Relaxed point defects in Mg2PtO4 (P1)

Each is one defect in a periodic cell, named by the atoms that it adds and removes. Nearby atoms may have rearranged, and its site needn't be the most stable one. Unless it was free, the lattice is the bulk crystal's, which may come from another functional.

Mg in place of one O atom (Mg33O63Pt16, charge -4), loosely relaxed in r2SCAN:
112
Lattice="-6.0198 -5.9118 -8.4796 0.0098 -12.01 0.0351 -6.1825 5.9004 8.4826" pbc="T T T"
O -6.162 -10.376 -6.388
O -6.237 -16.387 -6.338
Mg -7.571 -8.823 -6.244
O -6.227 -7.359 -6.222
Mg -7.559 -14.899 -6.103
O -6.255 -13.369 -6.074
Mg -7.5 -11.835 -6.031
Mg -4.514 -10.427 -5.286
Mg -4.618 -4.458 -5.317
Pt -3.096 -13.398 -4.197
O -7.674 -8.76 -4.195
Mg -6.165 -7.354 -4.211
Pt -3.083 -7.407 -4.202
O -7.711 -5.996 -4.208
O -7.686 -14.773 -4.051
O -4.624 -14.814 -4.062
Pt -9.17 -13.374 -4.07
Mg -6.159 -13.377 -4.088
O -4.583 -11.996 -4.073
O -4.622 -8.807 -4.062
O -4.589 -6.013 -4.1
O -7.69 -11.969 -4.011
Mg -7.757 -4.416 -3.055
Mg -7.682 -10.281 -2.986
O -3.234 -13.451 -2.181
O -9.349 -7.353 -2.203
O -9.428 -13.477 -2.063
O -3.147 -7.376 -2.121
Mg -4.641 -5.897 -2.117
Mg -4.638 -11.907 -2.04
O -3.178 -10.409 -1.952
Pt -4.549 -8.872 -2.035
O -9.432 -4.428 -1.963
O -6.037 -4.41 -1.959
O -3.225 -4.386 -1.984
Pt -4.639 -2.9 -2.049
O -6.025 -1.429 -2.04
O -9.364 -10.4 -1.941
O -5.966 -10.328 -1.948
O -5.946 -7.425 -1.874
Mg -1.397 -7.613 -1.234
Mg -1.606 -1.484 -1.056
Mg -7.723 -1.603 -0.999
Mg -8.659 -7.41 -0.419
O -4.204 -8.666 -0.054
O -10.23 -8.617 -0.105
O -11.106 -2.905 -0.072
O -4.315 -2.847 -0.068
O -4.682 -11.751 0.032
O -10.864 -11.712 0.025
O -10.855 -5.908 -0.008
O -4.568 -5.86 0.009
Pt -9.269 -10.479 0.104
Pt -6.217 -10.48 0.091
Pt -3.124 -10.452 0.122
Pt -0.13 -10.356 0.115
O -7.689 -9.063 0.142
O -1.671 -5.968 0.118
Pt -9.196 -4.725 0.064
Pt -6.248 -4.675 0.086
Pt -0.111 -4.479 0.078
Pt -3.099 -4.421 0.068
O -7.74 -3.32 0.076
O -1.59 -3.118 0.125
O -1.654 -8.972 0.195
Mg -5.909 -7.686 0.249
O -8.364 -0.234 0.181
O -2.15 -0.151 0.187
Mg -3.248 -7.184 0.684
Mg -10.81 -1.34 1.213
Mg -4.646 -1.346 1.211
Mg -10.912 -7.45 1.353
O -9.171 -10.509 2.114
O -6.357 -10.548 2.118
O -3.016 -10.435 2.121
O -6.423 -7.497 2.097
O -9.106 -4.593 2.081
O -6.295 -4.567 2.115
O -2.952 -4.492 2.071
O -6.34 -1.534 2.114
Mg -7.749 -0.072 2.1
Mg -1.607 0 2.147
O -9.163 -7.482 2.236
Mg -7.691 -3.029 2.16
Mg -7.733 -9.043 2.255
Mg -7.698 -5.978 2.321
O -9.198 -1.585 2.309
O -3.042 -1.51 2.301
O -2.898 -7.42 2.458
Mg -4.622 -4.582 3.13
Mg -4.686 1.523 3.092
Mg -6.214 -1.475 4.111
Mg -6.204 -7.485 4.179
O -7.772 -2.891 4.238
O -7.792 -0.136 4.214
O -7.771 -8.878 4.254
O -7.777 -6.142 4.312
O -4.681 -2.916 4.341
Pt -3.16 -1.464 4.261
O -4.674 -0.073 4.252
O -4.649 -8.887 4.415
O -4.677 -6.095 4.391
Mg -7.767 -4.49 5.348
Mg -7.842 1.507 5.267
O -6.042 -1.487 6.206
O -6.164 -7.514 6.33
Mg -4.786 0.036 6.259
Mg -4.805 -5.987 6.418
Pt -4.679 -2.951 6.38
Pt -4.821 3.004 6.418
O -6.14 -4.375 6.529
O -6.228 1.498 6.488

Mg in place of one O atom (Mg33O63Pt16, charge +1, atomic moments summing to 1 μB), loosely relaxed in r2SCAN:
112
Lattice="-6.0198 -5.9118 -8.4796 0.0098 -12.01 0.0351 -6.1825 5.9004 8.4826" pbc="T T T"
O -5.997 -16.299 -6.422
O -6.026 -10.514 -6.407
Mg -7.575 -14.905 -6.278
O -6.045 -13.448 -6.323
Mg -7.589 -11.932 -6.26
Mg -7.559 -5.937 -6.284
Mg -7.566 -8.853 -6.227
O -6.174 -7.411 -6.207
Mg -4.485 -10.099 -5.158
Mg -4.511 -4.652 -5.177
O -7.629 -14.796 -4.252
O -4.572 -11.954 -4.293
Mg -6.143 -13.413 -4.212
Pt -3.072 -13.399 -4.218
O -7.65 -12.046 -4.232
O -7.64 -8.794 -4.2
Pt -9.148 -7.409 -4.16
Mg -6.169 -7.358 -4.156
O -7.679 -6.013 -4.204
O -4.566 -14.839 -4.092
Pt -3.052 -7.374 -4.117
O -4.584 -6.06 -3.975
O -4.598 -8.69 -3.939
Mg -7.702 -4.372 -3.167
Mg -7.683 -10.406 -3.141
O -9.286 -13.505 -2.16
O -3.207 -13.454 -2.178
O -5.964 -13.444 -2.153
Mg -4.632 -11.925 -2.146
O -9.319 -7.514 -2.086
Pt -4.62 -2.922 -2.099
O -9.318 -10.503 -2.011
O -6.021 -10.4 -1.952
O -3.243 -10.429 -1.955
Pt -4.628 -8.905 -1.969
O -6.003 -7.44 -1.995
O -3.199 -7.449 -2.045
Mg -4.646 -5.953 -2.015
O -9.313 -4.42 -1.982
O -6.033 -4.378 -1.971
O -3.231 -4.416 -1.959
Mg -7.599 -1.489 -1.096
Mg -1.537 -1.488 -1.106
Mg -7.661 -7.529 -1
Mg -1.48 -7.531 -1.016
O -10.717 -11.869 -0.073
O -10.733 -3.083 -0.052
O -4.627 -11.844 0.032
Pt -9.286 -10.445 -0.002
O -10.722 -5.783 -0.014
Pt -9.198 -4.454 0.041
Pt -0.053 -4.448 0.041
O -4.624 -3.089 -0.024
O -7.602 -11.909 0.148
Pt -6.172 -10.514 0.11
Pt -3.086 -10.522 0.1
O -7.697 -9.169 0.117
O -1.569 -9.171 0.107
O -4.628 -9.122 0.059
O -7.692 -5.785 0.101
O -4.623 -5.791 0.061
O -1.562 -5.791 0.099
Pt -6.166 -4.457 0.089
Pt -3.085 -4.46 0.083
O -7.687 -3.111 0.123
O -1.576 -3.111 0.115
O -1.701 0.071 0.107
Mg -10.785 -1.374 1.238
Mg -4.692 -7.43 1.309
Mg -4.676 -1.395 1.308
Mg -10.777 -8.834 1.67
O -9.263 -10.349 2.045
Mg -10.792 -6.221 1.971
O -6.278 -10.524 2.116
O -2.939 -10.518 2.093
O -9.206 -4.601 2.06
O -6.275 -4.493 2.091
O -2.932 -4.477 2.077
Mg -7.662 -8.996 2.213
O -9.27 -7.515 2.213
O -6.355 -7.509 2.207
O -2.968 -7.492 2.244
Mg -7.646 -6.019 2.224
Mg -7.656 -0.041 2.205
Mg -7.656 -2.956 2.252
O -9.161 -1.48 2.336
O -6.302 -1.517 2.257
O -3.007 -1.485 2.311
Mg -4.588 -4.53 3.173
Mg -4.597 1.417 3.151
Mg -6.22 -7.492 4.221
O -7.792 -8.885 4.251
Pt -3.116 -7.508 4.26
O -7.793 -6.122 4.257
O -4.634 -6.139 4.306
O -7.777 -2.89 4.271
Mg -6.209 -1.483 4.269
O -7.768 -0.1 4.273
O -4.628 -8.918 4.384
O -4.628 -2.886 4.413
O -4.634 -0.116 4.374
Mg -7.799 1.533 5.332
Mg -7.799 -4.491 5.358
O -6.08 -7.585 6.327
Mg -4.71 -6.092 6.314
Pt -4.695 -3.115 6.445
O -6.057 -1.602 6.392
Mg -4.713 -0.088 6.372
Pt -4.701 2.974 6.353
O -6.106 -4.56 6.457
O -6.126 1.516 6.486
Pt -6.152 -4.55 8.478

Mg in place of one O atom (Mg33O63Pt16, charge -1, atomic moments summing to 1 μB), loosely relaxed in r2SCAN:
112
Lattice="-6.0198 -5.9118 -8.4796 0.0098 -12.01 0.0351 -6.1825 5.9004 8.4826" pbc="T T T"
Pt -6.076 -10.438 -8.363
O -6.13 -16.401 -6.436
Mg -4.771 -12.292 -6.302
O -6.048 -10.527 -6.339
Mg -7.557 -14.894 -6.235
O -6.288 -13.387 -6.158
Mg -7.551 -8.856 -6.156
O -6.184 -7.416 -6.178
Mg -7.552 -5.904 -6.245
Mg -4.511 -4.362 -5.359
Mg -4.456 -10.098 -5.179
O -4.581 -11.939 -4.252
O -7.716 -14.835 -4.171
Pt -3.094 -13.403 -4.219
Mg -6.094 -7.262 -4.189
Pt -3.03 -7.326 -4.174
O -4.629 -14.787 -4.056
Mg -6.229 -13.451 -4.146
O -7.742 -12.053 -4.137
O -7.613 -8.756 -4.099
Pt -9.157 -7.414 -4.124
O -7.688 -6.01 -4.128
O -4.49 -5.894 -4.099
O -4.574 -8.644 -3.988
Mg -7.739 -10.413 -3.094
Mg -7.682 -4.378 -3.056
O -3.162 -13.345 -2.206
O -5.962 -13.412 -2.105
Mg -4.644 -11.894 -2.143
O -3.172 -7.383 -2.095
O -5.879 -7.332 -2.096
Mg -4.569 -5.811 -2.07
Pt -4.552 -2.835 -2.051
O -9.329 -1.542 -2.124
O -9.399 -10.523 -1.99
O -3.242 -10.398 -1.955
O -6.015 -10.331 -1.977
Pt -4.586 -8.85 -2.013
O -9.397 -7.584 -2.017
O -9.376 -4.527 -1.964
O -5.973 -4.294 -1.944
O -3.138 -4.319 -1.927
Mg -7.533 -7.549 -1.235
Mg -1.504 -7.504 -0.989
Mg -7.587 -1.596 -1.037
Mg -1.588 -1.514 -1.035
O -4.082 -2.674 -0.092
O -10.752 -11.876 -0.02
O -4.632 -11.79 0.031
Pt -9.297 -10.485 0.037
Pt 0.003 -10.443 0.023
O -4.622 -9.065 0.024
O -4.546 -5.708 0.049
O -10.722 -3.143 0.004
O -7.532 -11.938 0.095
Pt -6.163 -10.487 0.084
Pt -3.09 -10.481 0.105
O -7.74 -9.136 0.061
O -1.576 -9.14 0.125
O -8.223 -6.355 0.132
O -10.815 -6.012 0.082
Pt -9.259 -4.644 0.068
Pt -6.165 -4.48 0.091
Pt -3.031 -4.368 0.116
O -7.794 -3.264 0.102
O -1.677 -11.89 0.164
O -1.595 -5.843 0.175
O -1.439 -3.1 0.199
Mg -9.668 -7.773 0.303
Mg -4.727 -7.348 1.28
Mg -10.791 -1.382 1.271
Mg -4.646 -1.397 1.299
O -9.074 -10.549 2.042
O -6.235 -10.558 2.087
O -2.962 -10.499 2.097
Mg -7.652 -6.096 2.14
O -9.223 -4.7 2.074
O -6.305 -4.586 2.115
O -2.937 -4.437 2.129
Mg -7.657 -9.07 2.243
O -9.288 -7.571 2.23
O -6.35 -7.587 2.224
Mg -7.644 -3.046 2.207
O -6.3 -1.571 2.216
Mg -7.648 -0.073 2.157
O -3.076 -7.502 2.313
Mg -1.661 -6.038 2.291
O -9.136 -1.556 2.293
O -2.987 -1.454 2.375
Mg -4.637 -4.563 3.158
Mg -4.595 1.427 3.163
Mg -6.249 -7.509 4.236
O -7.794 -6.148 4.226
O -7.814 -2.914 4.243
Mg -6.221 -1.531 4.22
O -7.704 -0.107 4.238
O -7.814 -8.899 4.258
Pt -3.183 -7.537 4.323
O -4.684 -6.152 4.353
O -4.624 -2.912 4.403
O -4.664 -0.145 4.355
O -4.697 3.052 4.408
Mg -7.826 -4.524 5.316
Mg -7.788 1.514 5.315
Mg -4.787 -0.113 6.343
Mg -4.749 -6.135 6.364
O -6.126 -1.626 6.352
Pt -4.729 2.918 6.418
O -6.118 4.381 6.352
O -6.174 -4.608 6.467
Pt -4.799 -3.167 6.455
O -6.15 1.449 6.544

Mg in place of one O atom (Mg33O63Pt16, charge -3, atomic moments summing to 1 μB), loosely relaxed in r2SCAN:
112
Lattice="-6.0198 -5.9118 -8.4796 0.0098 -12.01 0.0351 -6.1825 5.9004 8.4826" pbc="T T T"
Pt -6.019 -16.245 -8.374
Pt -6.077 -10.441 -8.374
O -6.164 -16.384 -6.35
Mg -4.768 -12.291 -6.304
O -6.052 -10.535 -6.35
Mg -7.559 -5.909 -6.294
Mg -7.577 -14.894 -6.222
Mg -7.563 -8.848 -6.184
O -6.169 -7.431 -6.199
O -6.296 -13.376 -6.15
Mg -4.501 -4.376 -5.376
Mg -4.464 -10.097 -5.186
O -4.584 -11.946 -4.257
O -7.738 -14.811 -4.153
Mg -6.231 -13.447 -4.154
Pt -3.092 -13.409 -4.219
Mg -6.103 -7.267 -4.21
Pt -3.022 -7.342 -4.184
O -4.621 -14.796 -4.076
O -7.742 -12.029 -4.125
O -7.607 -8.768 -4.138
O -7.665 -6.001 -4.15
O -4.483 -5.911 -4.11
O -4.579 -8.651 -3.998
Mg -7.778 -10.385 -3.069
Mg -7.688 -4.389 -3.084
O -3.171 -13.371 -2.215
O -5.952 -13.442 -2.145
Mg -4.644 -11.91 -2.128
O -9.362 -7.519 -2.085
O -3.175 -7.392 -2.104
O -5.901 -7.343 -2.109
Mg -4.577 -5.837 -2.087
Pt -4.553 -2.861 -2.072
O -9.338 -1.506 -2.102
O -3.251 -10.406 -1.956
O -6.016 -10.347 -1.984
Pt -4.596 -8.858 -2.018
O -9.377 -4.509 -1.967
O -5.979 -4.319 -1.968
O -9.385 -10.434 -1.932
O -3.14 -4.35 -1.949
Mg -7.554 -7.557 -1.217
Mg -7.563 -1.618 -1.052
Mg -1.5 -7.524 -0.995
Mg -1.602 -1.51 -1.033
O -4.113 -2.72 -0.109
O -4.617 -11.828 0.008
O -4.626 -9.027 0.011
O -4.548 -5.741 0.029
O -10.725 -3.135 0.008
O -10.731 -11.784 0.051
Pt -6.142 -10.522 0.083
Pt -3.1 -10.503 0.11
Pt -9.241 -10.396 0.107
O -7.645 -9.117 0.093
O -10.829 -6.018 0.084
Pt -9.275 -4.662 0.067
Pt -6.172 -4.516 0.071
Pt -3.037 -4.392 0.097
O -7.795 -3.296 0.092
O -7.345 -0.093 0.086
O -1.635 -9.106 0.165
O -8.275 -6.392 0.154
O -1.589 -5.856 0.167
O -1.452 -3.117 0.179
O -1.884 -0.035 0.164
Mg -9.772 -7.858 0.31
Mg -4.731 -7.369 1.276
Mg -4.645 -1.404 1.279
Mg -10.78 -1.325 1.251
O -9.016 -10.555 2.116
O -6.203 -10.565 2.09
O -2.976 -10.49 2.104
Mg -7.67 -6.116 2.143
O -9.237 -4.718 2.072
O -6.317 -4.621 2.092
O -2.937 -4.454 2.102
Mg -7.617 -0.094 2.121
Mg -7.628 -9.078 2.249
O -9.29 -7.572 2.237
Mg -7.631 -3.056 2.202
O -6.287 -1.607 2.225
O -6.336 -7.576 2.262
O -3.091 -7.481 2.337
Mg -1.663 -6.034 2.293
O -9.132 -1.578 2.285
O -2.978 -1.462 2.337
Mg -4.64 -4.538 3.148
Mg -4.588 1.441 3.168
O -7.801 -6.137 4.241
O -7.818 -2.938 4.237
O -4.596 -2.889 4.233
Mg -6.184 -1.562 4.21
O -7.691 -0.13 4.222
O -7.793 -8.887 4.282
Mg -6.241 -7.473 4.27
Pt -3.194 -7.5 4.347
Pt -3.132 -1.505 4.314
O -4.649 -0.129 4.335
O -4.686 -6.108 4.397
O -4.691 -8.928 4.455
Mg -7.783 1.49 5.293
Mg -7.797 -4.519 5.364
O -6.159 -1.55 6.32
Mg -4.776 -0.106 6.317
Mg -4.755 -6.031 6.448
Pt -4.729 2.946 6.431
O -6.104 4.421 6.38
O -6.196 -4.535 6.533
Pt -4.803 -3.072 6.493
O -6.146 1.467 6.534

Mg in place of one Pt atom (Mg33O64Pt15, charge -2), loosely relaxed in r2SCAN:
112
Lattice="-6.0198 -5.9118 -8.4796 0.0098 -12.01 0.0351 -6.1825 5.9004 8.4826" pbc="T T T"
Pt -6.059 -16.387 -8.365
O -6.165 -16.408 -6.355
O -6.177 -10.404 -6.388
Mg -7.572 -14.877 -6.216
O -6.239 -13.39 -6.215
Mg -7.584 -11.92 -6.204
Mg -7.589 -8.871 -6.215
O -6.249 -7.408 -6.235
Mg -7.581 -5.913 -6.238
Mg -4.524 -10.453 -5.286
Mg -4.476 -4.45 -5.333
O -7.662 -14.783 -4.18
Mg -6.132 -13.374 -4.207
Pt -3.058 -13.386 -4.156
O -7.69 -12.014 -4.153
O -7.671 -8.784 -4.187
Mg -6.139 -7.377 -4.225
Pt -3.063 -7.394 -4.176
O -7.688 -6.013 -4.18
O -4.57 -12.004 -4.085
O -4.576 -8.808 -4.052
O -4.573 -6.009 -4.116
O -4.562 -14.804 -4.034
Mg -7.776 -10.375 -3.063
Mg -7.72 -4.374 -3.136
O -9.304 -13.494 -2.088
O -5.984 -13.471 -2.09
O -3.208 -13.469 -2.081
Mg -4.651 -11.943 -2.078
O -9.316 -7.461 -2.101
O -3.217 -7.459 -2.099
O -5.991 -7.442 -2.103
Mg -4.642 -5.944 -2.12
Pt -4.626 -2.925 -2.07
O -6.043 -10.399 -1.965
Pt -4.634 -8.931 -2.041
O -9.34 -4.441 -1.956
O -6.039 -4.399 -1.971
O -3.231 -4.43 -1.956
O -9.35 -10.419 -1.921
O -3.236 -10.431 -1.936
Mg -1.512 -1.482 -1.058
Mg -7.618 -7.564 -1.032
Mg -1.518 -7.515 -1.047
Mg -7.615 -1.464 -1.04
O -10.777 -11.864 0.027
O -4.617 -11.841 0.035
O -10.789 -9.074 0.008
O -4.624 -9.093 0.023
O -10.736 -5.828 0.029
O -4.631 -5.825 0.027
O -10.743 -3.117 0.005
O -4.639 -3.109 0.009
O -7.64 -11.867 0.093
O -1.589 -11.825 0.131
Pt -6.197 -10.487 0.102
Pt -3.101 -10.481 0.11
O -7.654 -9.112 0.126
O -1.601 -9.115 0.149
O -7.688 -5.821 0.103
O -1.59 -5.814 0.111
Pt -9.205 -4.488 0.09
Pt -6.171 -4.486 0.094
Pt -3.103 -4.481 0.091
Pt -0.068 -4.477 0.089
O -7.691 -3.141 0.117
O -1.593 -3.128 0.122
Mg -9.193 -10.504 0.155
Mg -10.805 -7.492 1.29
Mg -4.709 -7.439 1.322
Mg -4.716 -1.378 1.312
Mg -10.813 -1.336 1.291
O -9.075 -10.489 2.13
O -6.239 -10.51 2.104
O -2.977 -10.491 2.108
O -9.078 -4.494 2.086
O -6.251 -4.502 2.096
O -2.984 -4.488 2.088
Mg -7.706 -8.999 2.226
Mg -7.716 0.02 2.197
O -9.141 -7.452 2.319
O -6.325 -7.493 2.277
O -3.029 -7.472 2.314
Mg -7.664 -6.022 2.27
Mg -7.669 -2.96 2.258
O -9.147 -1.509 2.299
O -6.334 -1.498 2.255
O -3.034 -1.476 2.295
Mg -4.601 -4.541 3.223
Mg -4.62 1.458 3.168
O -7.74 -8.855 4.31
Mg -6.216 -7.471 4.276
Pt -3.14 -7.486 4.33
O -7.772 -6.103 4.325
O -7.758 -2.885 4.29
Mg -6.221 -1.474 4.259
Pt -3.145 -1.485 4.313
O -7.769 -0.129 4.303
O -4.641 -8.909 4.443
O -4.651 -6.114 4.398
O -4.642 -2.899 4.427
O -4.649 -0.096 4.366
Mg -7.813 1.529 5.308
Mg -7.788 -4.472 5.386
O -6.067 -7.559 6.386
Mg -4.688 -6.017 6.442
O -6.089 -1.529 6.38
Mg -4.736 -0.048 6.368
Pt -4.713 2.978 6.411
O -6.123 -4.49 6.535
Pt -4.703 -3.028 6.46
O -6.133 1.509 6.506

Pt in place of one O atom (Mg32O63Pt17, charge +2), loosely relaxed in r2SCAN:
112
Lattice="-6.0198 -5.9118 -8.4796 0.0098 -12.01 0.0351 -6.1825 5.9004 8.4826" pbc="T T T"
O -6.172 -16.408 -6.376
O -6.244 -13.406 -6.354
O -6.171 -10.405 -6.402
Mg -7.559 -14.87 -6.319
Mg -7.59 -11.897 -6.287
Mg -7.639 -8.888 -6.219
O -6.359 -7.404 -6.197
Mg -7.641 -5.912 -6.232
Mg -4.515 -10.435 -5.313
Mg -4.518 -4.409 -5.314
Mg -5.988 -13.263 -4.464
Pt -3.055 -7.395 -4.261
Pt -3.04 -13.396 -4.153
O -7.641 -11.987 -4.235
O -7.704 -8.787 -4.18
Mg -6.181 -7.379 -4.216
O -7.723 -5.994 -4.183
O -4.565 -6.025 -4.199
O -4.591 -14.774 -4.069
Pt -9.12 -13.35 -4.127
O -4.539 -11.989 -4.094
O -4.569 -8.799 -4.106
O -7.518 -14.627 -3.87
Mg -7.698 -10.389 -3.102
Mg -7.701 -4.446 -3.048
O -3.188 -7.467 -2.236
Mg -4.592 -5.944 -2.173
O -3.266 -13.46 -2.09
Mg -4.562 -11.899 -2.114
Pt -4.602 -8.928 -2.097
O -9.313 -7.462 -2.11
O -5.962 -7.454 -2.13
Pt -4.695 -2.927 -2.095
Pt -6.961 -1.779 -2.09
O -6.006 -10.41 -1.953
O -3.195 -10.415 -1.955
O -6.006 -4.489 -1.971
O -3.181 -4.437 -1.978
Pt -10.694 -2.925 -2.04
O -9.267 -1.421 -1.997
O -9.32 -10.432 -1.929
O -9.325 -4.442 -1.928
Mg -7.603 -7.52 -1.084
Mg -1.506 -7.491 -1.117
Mg -1.541 -1.512 -1.107
O -4.635 -11.826 0.009
O -10.727 -9.12 0.011
O -4.609 -9.098 -0.015
O -4.591 -5.854 -0.011
O -10.733 -5.824 0.012
Pt -3.087 -4.48 0.047
O -10.695 -3.087 0.038
O -4.644 -3.141 -0.024
O -10.689 -11.845 0.07
O -1.575 -11.818 0.105
Pt -9.179 -10.455 0.116
Pt -6.138 -10.454 0.11
Pt -3.085 -10.481 0.081
Pt -0.052 -10.486 0.094
O -7.668 -9.115 0.143
O -1.575 -9.139 0.081
O -7.676 -5.862 0.119
O -1.565 -5.803 0.058
Pt -9.188 -4.528 0.116
Pt -6.137 -4.541 0.095
Pt -0.054 -4.463 0.08
O -1.584 -3.124 0.104
Mg -8.575 -1.482 0.077
O -7.654 -11.774 0.175
O -7.662 -3.206 0.2
Mg -10.749 -7.427 1.252
Mg -4.674 -7.407 1.332
Mg -4.725 -1.426 1.273
Mg -10.956 -1.346 1.414
O -2.983 -4.511 2.046
O -9.054 -10.475 2.112
O -6.21 -10.462 2.112
O -2.955 -10.45 2.094
O -9.051 -4.523 2.108
O -6.209 -4.542 2.098
O -9.117 -1.474 2.087
O -6.365 -1.49 2.202
Mg -7.643 -8.95 2.276
O -9.116 -7.487 2.318
O -6.287 -7.506 2.277
Mg -7.637 -6.043 2.279
Mg -7.595 -3.052 2.315
O -3.079 -1.473 2.289
Mg -7.606 0.074 2.31
O -2.994 -7.505 2.363
Mg -4.564 -4.536 3.192
Mg -4.583 1.479 3.18
Mg -6.202 -1.466 4.246
O -7.737 -8.874 4.313
Mg -6.193 -7.492 4.285
O -7.741 -6.134 4.339
O -7.738 -2.87 4.281
Pt -3.161 -1.476 4.3
O -7.766 -0.12 4.292
O -4.661 -0.086 4.349
O -4.599 -6.123 4.373
O -4.649 -2.898 4.42
O -4.57 -8.882 4.48
Mg -7.769 1.529 5.347
Mg -7.764 -4.477 5.356
O -6.03 -7.545 6.419
Mg -4.718 -6.017 6.392
Pt -4.692 -3.02 6.422
O -6.051 -1.543 6.361
Mg -4.715 -0.031 6.353
O -6.097 -4.498 6.52
O -6.082 1.537 6.501

Pt in place of one O atom (Mg32O63Pt17, charge -2), loosely relaxed in r2SCAN:
112
Lattice="-6.0198 -5.9118 -8.4796 0.0098 -12.01 0.0351 -6.1825 5.9004 8.4826" pbc="T T T"
Pt -5.985 -16.445 -8.37
Mg -4.723 -6.415 -6.463
O -6.179 -10.422 -6.393
O -5.967 -4.53 -6.391
Mg -7.502 -14.848 -6.166
O -6.182 -13.387 -6.157
Mg -7.584 -11.916 -6.205
Mg -7.594 -8.88 -6.221
O -6.305 -7.388 -6.167
Mg -7.645 -5.928 -6.217
Mg -4.538 -10.41 -5.289
Mg -4.381 -4.127 -5.201
O -4.53 -5.952 -4.336
Mg -6.144 -13.289 -4.158
O -7.704 -12.003 -4.166
O -7.686 -8.823 -4.152
Mg -6.198 -7.413 -4.177
O -7.617 -14.764 -4.146
Pt -9.151 -13.418 -4.12
Pt -3.072 -13.354 -4.102
O -4.593 -8.765 -4.103
O -7.723 -6.004 -4.148
O -4.553 -11.93 -4
O -4.642 -14.654 -3.947
Mg -7.718 -4.332 -3.07
Mg -7.603 -10.435 -3.01
O -3.094 -7.294 -2.295
Mg -4.582 -5.836 -2.205
Pt -4.471 -8.77 -2.058
O -9.297 -7.512 -2.117
O -5.91 -7.347 -2.136
O -9.432 -1.569 -2.076
O -3.235 -13.353 -2.026
Mg -4.538 -11.746 -1.987
O -9.321 -10.494 -1.972
O -9.371 -4.529 -1.973
O -3.148 -4.47 -1.973
O -6.03 -4.365 -1.963
Pt -4.724 -2.784 -1.98
O -3.071 -10.268 -1.927
O -5.897 -10.184 -1.899
Pt -6.59 -1.164 -1.264
Mg -7.55 -7.592 -1.082
Mg -1.557 -7.524 -1.048
Mg -1.524 -1.511 -1.03
O -3.902 -8.568 -0.122
O -10.709 -3.219 -0.056
O -10.684 -11.991 0.045
O -10.679 -9.131 0.004
O -10.805 -5.95 -0.021
O -4.636 -5.803 0.001
O -4.638 -3.138 0.042
Mg -9.182 -1.731 0.01
O -7.972 -0.234 0.027
O -4.453 -11.594 0.109
Pt -9.149 -10.601 0.054
Pt -6.056 -10.34 0.148
Pt -2.927 -10.316 0.121
O -7.725 -9.175 0.125
O -7.663 -5.92 0.106
O -1.592 -5.851 0.125
Pt -9.232 -4.639 0.08
Pt -6.181 -4.514 0.093
Pt -3.099 -4.49 0.067
Pt -0.082 -4.536 0.079
O -1.57 -3.152 0.127
O -1.53 -11.84 0.168
O -1.31 -9.072 0.2
O -7.801 -3.259 0.172
Mg -4.76 -1.33 1.163
Mg -10.789 -7.46 1.301
Mg -4.649 -7.428 1.308
O -9.107 1.359 2.033
O -2.856 -10.417 2.129
O -9.096 -4.625 2.082
O -6.254 -4.587 2.103
O -2.982 -4.494 2.076
O -9.181 -1.548 2.116
Mg -7.568 -0.061 2.109
O -6.244 1.47 2.125
Mg -7.635 -9.049 2.244
O -6.304 -7.555 2.241
Mg -7.64 -3.065 2.244
O -6.31 -1.588 2.22
Mg -7.658 -6.102 2.254
O -3.087 -1.464 2.273
O -9.152 -7.581 2.36
O -2.991 -7.472 2.369
Mg -4.565 1.438 3.122
Mg -4.583 -4.576 3.186
Mg -6.22 -7.537 4.247
O -7.769 -2.897 4.232
Pt -9.219 -1.483 4.184
Mg -6.206 -1.498 4.205
O -7.74 -0.13 4.169
O -7.825 -8.915 4.29
O -7.728 -6.137 4.31
Pt -3.154 -1.506 4.296
O -4.652 -0.126 4.334
O -4.638 -8.938 4.406
O -4.666 -6.151 4.37
O -4.651 -2.937 4.411
Mg -7.727 -4.482 5.331
Mg -7.788 1.461 5.32
O -6.089 -1.618 6.337
Mg -4.748 -0.114 6.342
O -6.119 4.377 6.319
Mg -4.738 -6.106 6.36
Pt -4.683 -3.067 6.419
Pt -4.767 2.875 6.368
O -6.088 -4.544 6.532
O -6.162 1.374 6.495
